Relaxed surfaces of ZnNiIn4Al4F30 (P-1)

Miller indices refer to the conventional cell with roughly a = 8.7 Å, b = 8.5 Å, c = 7.2 Å, alpha = 113.1°, beta = 108.6°, gamma = 80.7°. A slab's termination, or an adsorbate's site, needn't be the most stable one. Unless it was free, the lattice is the bulk crystal's, which may come from another functional.

A (2-10) slab (20 Al, 150 F, 20 In, 5 Ni and 5 Zn atoms), relaxed in r2SCAN+rVV10 with the first 72 atoms held:
200
Lattice="7.2431 0 0 2.1958 17.9879 0 0 0 32.1294" pbc="T T F"
Al 3.065 3.841 12.561
F 7.3 1.965 12.945
F 4.126 10.544 12.95
F 3.579 17.748 12.909
F 4.757 3.373 13
F 3.442 5.55 12.975
F 8.086 7.055 12.975
F 6.681 9.216 12.979
F 7.492 14.172 13.001
F 6.105 16.3 12.962
F 2.826 12.696 13.075
F 5.8 7.097 14.137
F 1.871 10.598 14.084
F 5.196 14.253 14.126
F 8.568 17.919 14.093
F 2.496 3.514 14.197
F 6.4 11.654 14.345
F 3.7 0.915 14.416
F 3.096 8.07 14.405
F 2.524 15.236 14.449
F 7.025 4.569 14.458
F 1.404 0.995 15.541
F 6.07 2.472 15.467
F 4.139 11.794 15.542
F 4.77 4.624 15.592
F 2.215 5.951 15.563
F 8.053 8.112 15.567
F 5.454 9.618 15.567
F 8.84 13.203 15.597
F 7.513 15.407 15.633
F 4.987 16.855 15.58
In 6.718 0.499 16.05
Al 5.831 11.326 15.981
In 5.547 14.925 16.041
Al 3.082 0.606 16.079
Zn 2.784 4.116 16.065
Ni 6.406 4.116 16.065
Al 2.487 7.625 16.05
In 6.094 7.732 16.08
In 2.217 11.294 16.088
Al 1.934 14.893 16.148
F 0.799 3.607 16.537
F 2.777 9.363 16.549
F 7.495 10.812 16.497
F 6.168 13.016 16.532
F 4.759 0.119 16.562
F 3.354 2.28 16.567
F 4.165 7.236 16.588
F 3.625 14.425 16.588
F 2.311 16.601 16.562
F 6.742 5.76 16.662
F 2.472 0.161 17.724
F 5.787 3.662 17.672
F 1.869 7.316 17.714
F 5.241 10.983 17.681
F 8.607 14.565 17.785
F 3.073 4.717 17.932
F 7.012 1.134 17.992
F 6.44 8.3 18.036
F 2.568 11.966 18.003
F 5.894 15.621 18.045
F 0.812 4.858 19.129
F 7.516 12.047 19.129
F 4.939 13.523 19.055
F 4.726 1.176 19.155
F 2.127 2.681 19.154
F 5.512 6.267 19.185
F 4.186 8.471 19.22
F 1.66 9.919 19.167
F 3.638 15.675 19.18
F 8.326 17.003 19.15
Al 2.503 4.39 19.568
F 7.636 3.841 7.223
F 3.7 7.579 7.236
F 3.2 14.76 7.22
F 4.106 0.461 7.266
F 7.089 11.125 7.346
F 5.169 3.804 8.234
F 7.967 14.762 8.22
F 5.45 16.305 8.233
F 2.726 5.423 8.34
F 1.296 7.541 8.289
F 4.638 11.174 8.341
F 1.916 0.458 8.411
F 6.677 1.713 8.372
F 6.06 9.03 8.407
F 2.199 12.683 8.375
Al 6.946 3.451 8.709
Al 3.045 7.179 8.733
Al 2.491 14.47 8.726
Ni 5.779 17.967 8.829
Al 6.391 10.778 8.851
Zn 7.238 0.026 9.029
In 3.292 3.593 8.987
In 6.644 7.186 8.986
In 2.725 10.825 8.954
In 6.102 14.445 8.96
F 7.11 5.232 9.263
F 2.627 16.182 9.269
F 7.439 17.46 9.256
F 3.902 1.63 9.45
F 1.388 3.076 9.43
F 4.702 6.664 9.382
F 3.259 8.904 9.35
F 6.618 12.531 9.364
F 4.169 13.999 9.4
F 8.084 10.291 9.483
F 6.326 3.219 10.443
F 2.442 6.847 10.467
F 5.808 10.478 10.531
F 1.885 14.097 10.458
F 5.206 17.496 10.507
F 0.331 0.654 10.823
F 3.691 4.218 10.888
F 7.053 7.873 10.863
F 3.133 11.543 10.901
F 6.467 15.044 10.868
F 5.279 0.737 11.946
F 2.164 9.412 11.88
F 2.744 2.16 11.989
F 1.402 4.347 12.028
F 6.132 5.803 11.98
F 4.733 7.926 11.951
F 8.103 11.568 12.006
F 5.552 12.895 11.973
F 4.138 15.04 11.975
F 8.797 16.561 11.961
Al 6.964 0.273 12.423
In 6.67 3.854 12.398
In 2.797 7.428 12.441
Zn 6.113 11.045 12.435
In 3.346 0.237 12.479
Al 6.409 7.54 12.508
Ni 2.493 11.055 12.488
Al 5.813 14.565 12.483
In 2.171 14.659 12.451
Al 6.403 0.692 19.622
Al 1.952 11.654 19.647
Ni 5.272 15.164 19.642
In 2.772 0.803 19.688
In 6.142 4.377 19.732
In 2.223 7.994 19.651
Al 5.848 7.958 19.706
In 5.594 11.56 19.678
Zn 8.895 15.174 19.694
F 6.68 2.428 20.15
F 4.167 3.884 20.101
F 2.825 6.071 20.141
F 6.905 14.651 20.124
F 0.836 0.305 20.178
F 7.532 7.494 20.184
F 6.211 9.658 20.169
F 3.626 11.178 20.155
F 2.213 13.324 20.156
F 5.6 16.807 20.25
F 1.878 4.013 21.241
F 4.632 14.676 21.229
F 5.759 0.359 21.267
F 5.237 7.577 21.306
F 8.541 11.175 21.262
F 2.559 8.723 21.622
F 1.956 15.74 21.598
F 3.127 1.384 21.662
F 6.486 5.012 21.686
F 5.879 12.122 21.672
F 6.924 15.928 22.646
F 0.867 1.567 22.747
F 4.181 5.155 22.699
F 1.667 6.601 22.68
F 3.595 12.22 22.729
F 8.389 13.688 22.766
F 4.506 17.315 22.779
F 5.702 2.999 22.866
F 7.568 8.759 22.873
F 5.138 10.037 22.861
In 6.168 1.045 23.143
In 2.277 4.638 23.142
Zn 5.574 8.205 23.1
In 1.663 11.774 23.169
In 5.04 15.394 23.175
Ni 1.985 8.252 23.3
Al 8.617 15.441 23.279
Al 2.524 1.052 23.396
Al 5.866 4.78 23.421
Al 5.273 11.749 23.403
F 3.653 7.773 23.718
F 8.948 17.189 23.722
F 4.273 0.69 23.841
F 2.843 2.808 23.79
F 6.135 6.518 23.757
F 5.566 13.536 23.754
F 3.126 15.045 23.788
F 7.643 4.427 23.896
F 2.315 9.914 23.896
F 7.04 11.457 23.909
F 7.918 15.094 24.784
F 1.869 0.653 24.893
F 5.176 4.39 24.906
F 1.463 7.77 24.864
F 4.565 11.459 24.909
